Relaxed surfaces of CoFe3As8 (P2/m)

Miller indices refer to the conventional cell with roughly a = 5.2 Å, b = 5.9 Å, c = 6.0 Å, beta = 90.1°. A slab's termination, or an adsorbate's site, needn't be the most stable one. Unless it was free, the lattice is the bulk crystal's, which may come from another functional.

A (120) slab (64 As, 8 Co and 24 Fe atoms), relaxed in RPBE:
96
Lattice="12.043 0 0 -0.0067 12.1517 0 0 0 22.8099" pbc="T T F"
As 5.152 5.332 7.121
As 11.173 5.332 7.121
As 3.87 2.258 7.158
As 9.892 2.258 7.158
As 3.862 8.357 7.18
As 9.883 8.357 7.18
As 5.147 11.379 7.191
As 11.168 11.379 7.191
Fe 3.073 0.12 7.701
Fe 9.095 0.12 7.701
Fe 5.956 3.162 7.663
Fe 11.977 3.162 7.663
Fe 3.076 6.214 7.717
Fe 9.098 6.214 7.717
Co 5.941 9.247 7.715
Co 11.963 9.247 7.715
As 0.835 0.999 7.838
As 6.856 0.999 7.838
As 0.818 7.09 7.841
As 6.839 7.09 7.841
As 2.186 4.049 7.856
As 8.207 4.049 7.856
As 2.163 10.116 7.869
As 8.184 10.116 7.869
As 3.842 0.923 9.718
As 9.864 0.923 9.718
As 5.154 3.967 9.692
As 11.176 3.967 9.692
As 3.865 7.016 9.729
As 9.887 7.016 9.729
As 5.151 10.037 9.719
As 11.173 10.037 9.719
Fe 2.988 4.776 10.131
Fe 9.01 4.776 10.131
Fe 2.985 10.86 10.127
Fe 9.007 10.86 10.127
Co 0.003 1.749 10.171
Co 6.025 1.749 10.171
Fe 0.008 7.827 10.155
Fe 6.029 7.827 10.155
As 0.833 5.664 10.518
As 6.855 5.664 10.518
As 0.825 11.727 10.546
As 6.846 11.727 10.546
As 2.18 2.632 10.571
As 8.201 2.632 10.571
As 2.166 8.703 10.56
As 8.188 8.703 10.56
As 3.832 5.574 12.239
As 9.853 5.574 12.239
As 3.839 11.654 12.25
As 9.86 11.654 12.25
As 5.178 2.542 12.292
As 11.2 2.542 12.292
As 5.18 8.63 12.263
As 11.201 8.63 12.263
Co 6.008 6.456 12.639
Co 12.03 6.456 12.639
Fe 6.004 0.379 12.655
Fe 12.025 0.379 12.655
Fe 3.023 3.429 12.678
Fe 9.045 3.429 12.678
Fe 3.02 9.497 12.683
Fe 9.041 9.497 12.683
As 2.146 1.189 13.081
As 8.167 1.189 13.081
As 0.857 4.239 13.118
As 6.879 4.239 13.118
As 2.169 7.282 13.092
As 8.19 7.282 13.092
As 0.853 10.32 13.091
As 6.875 10.32 13.091
As 3.842 10.241 14.941
As 9.863 10.241 14.941
As 5.194 1.116 14.969
As 11.215 1.116 14.969
As 3.826 4.156 14.954
As 9.847 4.156 14.954
As 5.177 7.206 14.972
As 11.198 7.206 14.972
Fe 2.935 1.992 15.093
Fe 8.957 1.992 15.093
Fe 0.056 5.044 15.147
Fe 6.077 5.044 15.147
Fe 2.938 8.085 15.109
Fe 8.96 8.085 15.109
Co 0.064 11.11 15.095
Co 6.085 11.11 15.095
As 0.858 8.978 15.619
As 6.88 8.978 15.619
As 2.143 12 15.63
As 8.164 12 15.63
As 0.86 2.873 15.689
As 6.881 2.873 15.689
As 2.141 5.947 15.651
As 8.163 5.947 15.651

A (120) slab with H added as an adsorbate (64 As, 8 Co, 24 Fe and 1 H atoms, net moment 0.5 μB), relaxed in RPBE with the first 48 atoms held:
97
Lattice="12.043 0 0 -0.0067 12.1517 0 0 0 22.8099" pbc="T T F"
As 3.87 2.258 5.908
As 9.892 2.258 5.908
As 5.152 5.332 5.871
As 11.173 5.332 5.871
As 3.862 8.357 5.93
As 9.883 8.357 5.93
As 5.147 11.379 5.941
As 11.168 11.379 5.941
Fe 5.956 3.162 6.413
Fe 11.977 3.162 6.413
Fe 3.073 0.12 6.451
Fe 9.095 0.12 6.451
Fe 3.076 6.214 6.467
Fe 9.098 6.214 6.467
Co 5.941 9.247 6.465
Co 11.963 9.247 6.465
As 0.835 0.999 6.588
As 6.856 0.999 6.588
As 2.186 4.049 6.606
As 8.207 4.049 6.606
As 0.818 7.09 6.591
As 6.839 7.09 6.591
As 2.163 10.116 6.619
As 8.184 10.116 6.619
As 5.154 3.967 8.442
As 11.176 3.967 8.442
As 3.842 0.923 8.468
As 9.864 0.923 8.468
As 3.865 7.016 8.479
As 9.887 7.016 8.479
As 5.151 10.037 8.469
As 11.173 10.037 8.469
Co 0.003 1.749 8.921
Co 6.025 1.749 8.921
Fe 2.988 4.776 8.881
Fe 9.01 4.776 8.881
Fe 0.008 7.827 8.905
Fe 6.029 7.827 8.905
Fe 2.985 10.86 8.877
Fe 9.007 10.86 8.877
As 2.18 2.632 9.321
As 8.201 2.632 9.321
As 0.833 5.664 9.268
As 6.855 5.664 9.268
As 2.166 8.703 9.31
As 8.188 8.703 9.31
As 0.825 11.727 9.296
As 6.846 11.727 9.296
As 5.182 2.547 11.038
As 11.201 2.537 11.045
As 3.833 5.58 10.986
As 9.853 5.573 10.989
As 5.182 8.634 11.013
As 11.21 8.633 11.013
As 3.84 11.659 11.015
As 9.866 11.654 10.995
Fe 6.005 0.382 11.409
Fe 12.035 0.379 11.407
Fe 3.023 3.439 11.415
Fe 9.046 3.427 11.43
Co 6.01 6.458 11.387
Co 12.03 6.455 11.391
Fe 3.02 9.504 11.445
Fe 9.046 9.496 11.427
As 2.146 1.221 11.806
As 8.171 1.186 11.828
As 2.167 7.288 11.839
As 8.192 7.284 11.841
As 6.883 10.319 11.837
As 0.856 4.244 11.859
As 6.881 4.241 11.872
As 0.85 10.322 11.852
As 5.229 1.107 13.712
As 11.24 1.099 13.743
As 9.853 4.149 13.706
As 3.826 4.162 13.69
As 5.177 7.199 13.733
As 11.197 7.188 13.728
As 3.856 10.222 13.682
As 9.872 10.224 13.673
Fe 2.955 1.99 13.833
Fe 8.967 1.988 13.84
Co 6.102 11.095 13.842
Fe 0.06 5.026 13.891
Fe 6.079 5.036 13.904
Fe 2.938 8.072 13.858
Fe 8.961 8.069 13.856
Co 0.044 11.071 13.868
As 0.87 2.86 14.446
As 2.138 5.937 14.395
As 8.169 5.941 14.414
As 0.848 8.96 14.399
As 6.89 8.965 14.373
As 8.183 11.992 14.375
As 6.896 2.866 14.46
As 2.173 11.936 14.505
H 2.483 11.825 16.013

A (120) slab with H added as an adsorbate (64 As, 8 Co, 24 Fe and 1 H atoms, net moment 1.1 μB), relaxed in RPBE with the first 48 atoms held:
97
Lattice="12.043 0 0 -0.0067 12.1517 0 0 0 22.8099" pbc="T T F"
As 3.87 2.258 5.908
As 9.892 2.258 5.908
As 5.152 5.332 5.871
As 11.173 5.332 5.871
As 3.862 8.357 5.93
As 9.883 8.357 5.93
As 5.147 11.379 5.941
As 11.168 11.379 5.941
Fe 5.956 3.162 6.413
Fe 11.977 3.162 6.413
Fe 3.073 0.12 6.451
Fe 9.095 0.12 6.451
Fe 3.076 6.214 6.467
Fe 9.098 6.214 6.467
Co 5.941 9.247 6.465
Co 11.963 9.247 6.465
As 0.835 0.999 6.588
As 6.856 0.999 6.588
As 2.186 4.049 6.606
As 8.207 4.049 6.606
As 0.818 7.09 6.591
As 6.839 7.09 6.591
As 2.163 10.116 6.619
As 8.184 10.116 6.619
As 5.154 3.967 8.442
As 11.176 3.967 8.442
As 3.842 0.923 8.468
As 9.864 0.923 8.468
As 3.865 7.016 8.479
As 9.887 7.016 8.479
As 5.151 10.037 8.469
As 11.173 10.037 8.469
Co 0.003 1.749 8.921
Co 6.025 1.749 8.921
Fe 2.988 4.776 8.881
Fe 9.01 4.776 8.881
Fe 0.008 7.827 8.905
Fe 6.029 7.827 8.905
Fe 2.985 10.86 8.877
Fe 9.007 10.86 8.877
As 2.18 2.632 9.321
As 8.201 2.632 9.321
As 0.833 5.664 9.268
As 6.855 5.664 9.268
As 2.166 8.703 9.31
As 8.188 8.703 9.31
As 0.825 11.727 9.296
As 6.846 11.727 9.296
As 5.177 2.544 11.041
As 11.198 2.545 11.043
As 3.83 5.577 10.99
As 9.852 5.582 10.99
As 5.183 8.632 11.017
As 11.2 8.635 11.011
As 3.839 11.651 11.006
As 9.859 11.657 11.001
Fe 6.002 0.381 11.406
Fe 12.025 0.379 11.406
Fe 3.022 3.428 11.427
Fe 9.044 3.436 11.429
Co 6.005 6.457 11.387
Co 12.031 6.461 11.39
Fe 3.016 9.487 11.44
Fe 9.04 9.5 11.429
As 2.145 1.189 11.831
As 8.167 1.194 11.831
As 2.172 7.289 11.832
As 8.186 7.287 11.843
As 0.849 10.325 11.833
As 6.876 10.324 11.84
As 0.853 4.235 11.865
As 6.876 4.244 11.862
As 5.192 1.128 13.725
As 11.214 1.128 13.73
As 3.837 4.163 13.695
As 9.855 4.174 13.694
As 5.169 7.22 13.71
As 11.192 7.22 13.719
As 9.858 10.248 13.691
As 3.838 10.266 13.702
Fe 2.933 2.003 13.843
Fe 8.957 2.008 13.842
Co 0.059 11.122 13.84
Co 6.087 11.125 13.842
Fe 0.064 5.064 13.889
Fe 6.077 5.058 13.888
Fe 2.96 8.137 13.94
Fe 8.954 8.094 13.859
As 2.13 5.982 14.306
As 0.859 2.896 14.442
As 6.882 2.893 14.431
As 8.164 5.959 14.4
As 0.851 9.003 14.352
As 6.877 8.989 14.363
As 2.135 12.019 14.393
As 8.162 12.014 14.376
H 3.472 8.406 15.361

A (120) slab with H added as an adsorbate (64 As, 8 Co, 24 Fe and 1 H atoms, net moment 0.1 μB), relaxed in RPBE with the first 48 atoms held:
97
Lattice="12.043 0 0 -0.0067 12.1517 0 0 0 22.8099" pbc="T T F"
As 3.87 2.258 5.908
As 9.892 2.258 5.908
As 5.152 5.332 5.871
As 11.173 5.332 5.871
As 3.862 8.357 5.93
As 9.883 8.357 5.93
As 5.147 11.379 5.941
As 11.168 11.379 5.941
Fe 5.956 3.162 6.413
Fe 11.977 3.162 6.413
Fe 3.073 0.12 6.451
Fe 9.095 0.12 6.451
Fe 3.076 6.214 6.467
Fe 9.098 6.214 6.467
Co 5.941 9.247 6.465
Co 11.963 9.247 6.465
As 0.835 0.999 6.588
As 6.856 0.999 6.588
As 2.186 4.049 6.606
As 8.207 4.049 6.606
As 0.818 7.09 6.591
As 6.839 7.09 6.591
As 2.163 10.116 6.619
As 8.184 10.116 6.619
As 5.154 3.967 8.442
As 11.176 3.967 8.442
As 3.842 0.923 8.468
As 9.864 0.923 8.468
As 3.865 7.016 8.479
As 9.887 7.016 8.479
As 5.151 10.037 8.469
As 11.173 10.037 8.469
Co 0.003 1.749 8.921
Co 6.025 1.749 8.921
Fe 2.988 4.776 8.881
Fe 9.01 4.776 8.881
Fe 0.008 7.827 8.905
Fe 6.029 7.827 8.905
Fe 2.985 10.86 8.877
Fe 9.007 10.86 8.877
As 2.18 2.632 9.321
As 8.201 2.632 9.321
As 0.833 5.664 9.268
As 6.855 5.664 9.268
As 2.166 8.703 9.31
As 8.188 8.703 9.31
As 0.825 11.727 9.296
As 6.846 11.727 9.296
As 5.178 2.539 11.04
As 11.201 2.543 11.043
As 3.832 5.575 10.986
As 9.858 5.572 10.989
As 5.182 8.628 11.017
As 11.202 8.635 11.014
As 3.835 11.657 11
As 9.861 11.655 10.996
Fe 6.004 0.372 11.418
Fe 12.025 0.379 11.402
Fe 3.023 3.43 11.428
Fe 9.045 3.427 11.43
Co 6.008 6.45 11.381
Co 12.031 6.461 11.389
Fe 3.023 9.498 11.43
Fe 9.037 9.498 11.436
As 2.142 1.191 11.833
As 8.173 1.186 11.834
As 2.172 7.286 11.842
As 8.193 7.274 11.835
As 0.855 10.321 11.839
As 6.873 10.322 11.845
As 0.856 4.242 11.87
As 6.877 4.238 11.87
As 5.207 1.147 13.703
As 11.222 1.123 13.718
As 3.825 4.169 13.703
As 9.852 4.161 13.71
As 5.165 7.206 13.714
As 11.206 7.214 13.72
As 3.825 10.254 13.677
As 9.867 10.257 13.679
Fe 2.931 2.005 13.841
Fe 8.962 1.997 13.838
Co 0.068 11.117 13.841
Fe 0.058 5.052 13.899
Fe 6.078 5.051 13.899
Fe 2.939 8.093 13.854
Fe 8.958 8.099 13.857
Co 6.048 11.169 13.91
As 6.891 8.985 14.295
As 0.862 2.884 14.449
As 2.146 5.963 14.409
As 8.165 5.951 14.396
As 0.862 8.986 14.368
As 2.144 12.014 14.39
As 8.208 12.025 14.406
As 6.892 2.885 14.455
H 5.656 11.411 15.337

A (120) slab with Cl added as an adsorbate (64 As, 1 Cl, 8 Co and 24 Fe atoms, net moment 0.4 μB), relaxed in RPBE with the first 48 atoms held:
97
Lattice="12.043 0 0 -0.0067 12.1517 0 0 0 22.8099" pbc="T T F"
As 3.87 2.258 5.908
As 9.892 2.258 5.908
As 5.152 5.332 5.871
As 11.173 5.332 5.871
As 3.862 8.357 5.93
As 9.883 8.357 5.93
As 5.147 11.379 5.941
As 11.168 11.379 5.941
Fe 5.956 3.162 6.413
Fe 11.977 3.162 6.413
Fe 3.073 0.12 6.451
Fe 9.095 0.12 6.451
Fe 3.076 6.214 6.467
Fe 9.098 6.214 6.467
Co 5.941 9.247 6.465
Co 11.963 9.247 6.465
As 0.835 0.999 6.588
As 6.856 0.999 6.588
As 2.186 4.049 6.606
As 8.207 4.049 6.606
As 0.818 7.09 6.591
As 6.839 7.09 6.591
As 2.163 10.116 6.619
As 8.184 10.116 6.619
As 5.154 3.967 8.442
As 11.176 3.967 8.442
As 3.842 0.923 8.468
As 9.864 0.923 8.468
As 3.865 7.016 8.479
As 9.887 7.016 8.479
As 5.151 10.037 8.469
As 11.173 10.037 8.469
Co 0.003 1.749 8.921
Co 6.025 1.749 8.921
Fe 2.988 4.776 8.881
Fe 9.01 4.776 8.881
Fe 0.008 7.827 8.905
Fe 6.029 7.827 8.905
Fe 2.985 10.86 8.877
Fe 9.007 10.86 8.877
As 2.18 2.632 9.321
As 8.201 2.632 9.321
As 0.833 5.664 9.268
As 6.855 5.664 9.268
As 2.166 8.703 9.31
As 8.188 8.703 9.31
As 0.825 11.727 9.296
As 6.846 11.727 9.296
As 5.182 2.546 11.039
As 11.201 2.536 11.045
As 3.832 5.579 10.986
As 9.853 5.573 10.989
As 5.182 8.633 11.013
As 11.207 8.63 11.012
As 3.842 11.659 11.011
As 9.867 11.653 10.997
Fe 6.007 0.38 11.408
Fe 12.038 0.378 11.412
Fe 3.022 3.436 11.417
Fe 9.046 3.427 11.429
Co 6.009 6.457 11.388
Co 12.029 6.455 11.391
Fe 3.02 9.503 11.446
Fe 9.045 9.496 11.428
As 2.152 1.214 11.815
As 8.172 1.185 11.83
As 2.167 7.286 11.841
As 8.191 7.282 11.841
As 6.882 10.318 11.836
As 0.856 4.242 11.857
As 6.88 4.24 11.87
As 0.85 10.318 11.853
As 5.222 1.107 13.706
As 11.23 1.1 13.74
As 9.85 4.149 13.707
As 3.823 4.164 13.695
As 5.174 7.2 13.731
As 11.195 7.19 13.727
As 3.862 10.215 13.678
As 9.865 10.224 13.677
Fe 2.953 1.994 13.846
Fe 8.965 1.986 13.844
Co 6.099 11.095 13.84
Fe 0.057 5.029 13.887
Fe 6.077 5.037 13.902
Fe 2.935 8.074 13.857
Fe 8.959 8.069 13.856
Co 0.042 11.074 13.866
As 0.868 2.866 14.432
As 6.894 2.866 14.447
As 2.136 5.939 14.395
As 8.166 5.94 14.413
As 0.847 8.959 14.395
As 6.887 8.965 14.372
As 8.176 11.993 14.376
As 2.153 11.953 14.459
Cl 2.528 11.892 16.695

A (120) slab with Cl added as an adsorbate (64 As, 1 Cl, 8 Co and 24 Fe atoms, net moment 0.4 μB), relaxed in RPBE with the first 48 atoms held:
97
Lattice="12.043 0 0 -0.0067 12.1517 0 0 0 22.8099" pbc="T T F"
As 3.87 2.258 5.908
As 9.892 2.258 5.908
As 5.152 5.332 5.871
As 11.173 5.332 5.871
As 3.862 8.357 5.93
As 9.883 8.357 5.93
As 5.147 11.379 5.941
As 11.168 11.379 5.941
Fe 5.956 3.162 6.413
Fe 11.977 3.162 6.413
Fe 3.073 0.12 6.451
Fe 9.095 0.12 6.451
Fe 3.076 6.214 6.467
Fe 9.098 6.214 6.467
Co 5.941 9.247 6.465
Co 11.963 9.247 6.465
As 0.835 0.999 6.588
As 6.856 0.999 6.588
As 2.186 4.049 6.606
As 8.207 4.049 6.606
As 0.818 7.09 6.591
As 6.839 7.09 6.591
As 2.163 10.116 6.619
As 8.184 10.116 6.619
As 5.154 3.967 8.442
As 11.176 3.967 8.442
As 3.842 0.923 8.468
As 9.864 0.923 8.468
As 3.865 7.016 8.479
As 9.887 7.016 8.479
As 5.151 10.037 8.469
As 11.173 10.037 8.469
Co 0.003 1.749 8.921
Co 6.025 1.749 8.921
Fe 2.988 4.776 8.881
Fe 9.01 4.776 8.881
Fe 0.008 7.827 8.905
Fe 6.029 7.827 8.905
Fe 2.985 10.86 8.877
Fe 9.007 10.86 8.877
As 2.18 2.632 9.321
As 8.201 2.632 9.321
As 0.833 5.664 9.268
As 6.855 5.664 9.268
As 2.166 8.703 9.31
As 8.188 8.703 9.31
As 0.825 11.727 9.296
As 6.846 11.727 9.296
As 5.182 2.546 11.032
As 11.196 2.54 11.032
As 3.828 5.573 11.006
As 9.849 5.577 10.993
As 5.182 8.63 11.016
As 11.196 8.629 11.006
As 3.836 11.659 10.995
As 9.859 11.656 10.997
Fe 6.003 0.38 11.399
Fe 12.028 0.376 11.41
Fe 3.03 3.419 11.408
Fe 9.045 3.43 11.423
Co 6.002 6.459 11.389
Co 12.032 6.461 11.41
Fe 9.04 9.498 11.425
Fe 3.013 9.477 11.459
As 2.145 1.191 11.837
As 8.166 1.193 11.828
As 0.861 4.226 11.837
As 8.184 7.284 11.849
As 0.84 10.304 11.848
As 6.879 10.321 11.844
As 6.881 4.239 11.861
As 2.176 7.285 11.934
As 3.841 10.323 13.611
As 5.192 1.13 13.706
As 11.199 1.123 13.712
As 3.847 4.144 13.67
As 9.85 4.155 13.707
As 5.233 7.2 13.672
As 11.176 7.206 13.716
As 9.848 10.241 13.691
Fe 8.948 1.992 13.838
Fe 0.057 5.044 13.843
Co 0.047 11.12 13.835
Co 6.086 11.125 13.83
Fe 2.928 1.997 13.858
Fe 6.08 5.032 13.884
Fe 8.943 8.079 13.867
Fe 2.999 8.149 14.133
As 2.123 5.902 14.33
As 0.837 2.893 14.406
As 6.888 2.876 14.449
As 8.167 5.935 14.411
As 0.775 9.003 14.402
As 6.882 8.993 14.394
As 2.126 12.017 14.397
As 8.16 12.013 14.386
Cl 3.673 8.476 16.246

A (120) slab with Cl added as an adsorbate (64 As, 1 Cl, 8 Co and 24 Fe atoms, net moment 0.5 μB), relaxed in RPBE with the first 48 atoms held:
97
Lattice="12.043 0 0 -0.0067 12.1517 0 0 0 22.8099" pbc="T T F"
As 3.87 2.258 5.908
As 9.892 2.258 5.908
As 5.152 5.332 5.871
As 11.173 5.332 5.871
As 3.862 8.357 5.93
As 9.883 8.357 5.93
As 5.147 11.379 5.941
As 11.168 11.379 5.941
Fe 5.956 3.162 6.413
Fe 11.977 3.162 6.413
Fe 3.073 0.12 6.451
Fe 9.095 0.12 6.451
Fe 3.076 6.214 6.467
Fe 9.098 6.214 6.467
Co 5.941 9.247 6.465
Co 11.963 9.247 6.465
As 0.835 0.999 6.588
As 6.856 0.999 6.588
As 2.186 4.049 6.606
As 8.207 4.049 6.606
As 0.818 7.09 6.591
As 6.839 7.09 6.591
As 2.163 10.116 6.619
As 8.184 10.116 6.619
As 5.154 3.967 8.442
As 11.176 3.967 8.442
As 3.842 0.923 8.468
As 9.864 0.923 8.468
As 3.865 7.016 8.479
As 9.887 7.016 8.479
As 5.151 10.037 8.469
As 11.173 10.037 8.469
Co 0.003 1.749 8.921
Co 6.025 1.749 8.921
Fe 2.988 4.776 8.881
Fe 9.01 4.776 8.881
Fe 0.008 7.827 8.905
Fe 6.029 7.827 8.905
Fe 2.985 10.86 8.877
Fe 9.007 10.86 8.877
As 2.18 2.632 9.321
As 8.201 2.632 9.321
As 0.833 5.664 9.268
As 6.855 5.664 9.268
As 2.166 8.703 9.31
As 8.188 8.703 9.31
As 0.825 11.727 9.296
As 6.846 11.727 9.296
As 11.201 2.548 11.039
As 5.175 2.552 11.024
As 3.814 5.581 10.99
As 9.856 5.574 10.982
As 5.184 8.637 11.019
As 11.205 8.63 11.017
As 3.843 11.661 11.001
As 9.862 11.657 10.999
Fe 6.013 0.393 11.433
Fe 12.026 0.377 11.401
Fe 3.016 3.424 11.411
Fe 9.041 3.436 11.427
Co 5.998 6.451 11.426
Co 12.029 6.458 11.386
Fe 3.031 9.502 11.428
Fe 9.043 9.498 11.438
As 2.141 1.19 11.822
As 6.861 4.256 11.832
As 8.188 7.288 11.819
As 0.861 10.317 11.844
As 8.191 1.196 11.858
As 0.856 4.241 11.864
As 2.16 7.293 11.852
As 6.886 10.326 11.859
As 3.832 4.16 13.618
As 5.143 1.07 13.718
As 11.208 1.103 13.694
As 9.877 4.131 13.697
As 3.857 10.23 13.704
As 9.878 10.234 13.705
Fe 2.928 1.985 13.829
As 5.174 7.186 13.76
As 11.207 7.198 13.766
Fe 8.972 8.082 13.839
Co 0.073 11.103 13.841
Fe 8.992 1.952 13.884
Fe 0.077 5.037 13.909
Fe 6.081 5.029 13.891
Fe 2.942 8.079 13.858
Co 6.102 11.105 13.865
As 6.91 2.82 14.255
As 8.194 5.937 14.283
As 0.871 2.87 14.436
As 2.173 5.943 14.403
As 0.875 8.969 14.391
As 6.891 8.964 14.398
As 2.146 11.996 14.376
As 8.19 11.993 14.431
Cl 5.958 4.156 16.167
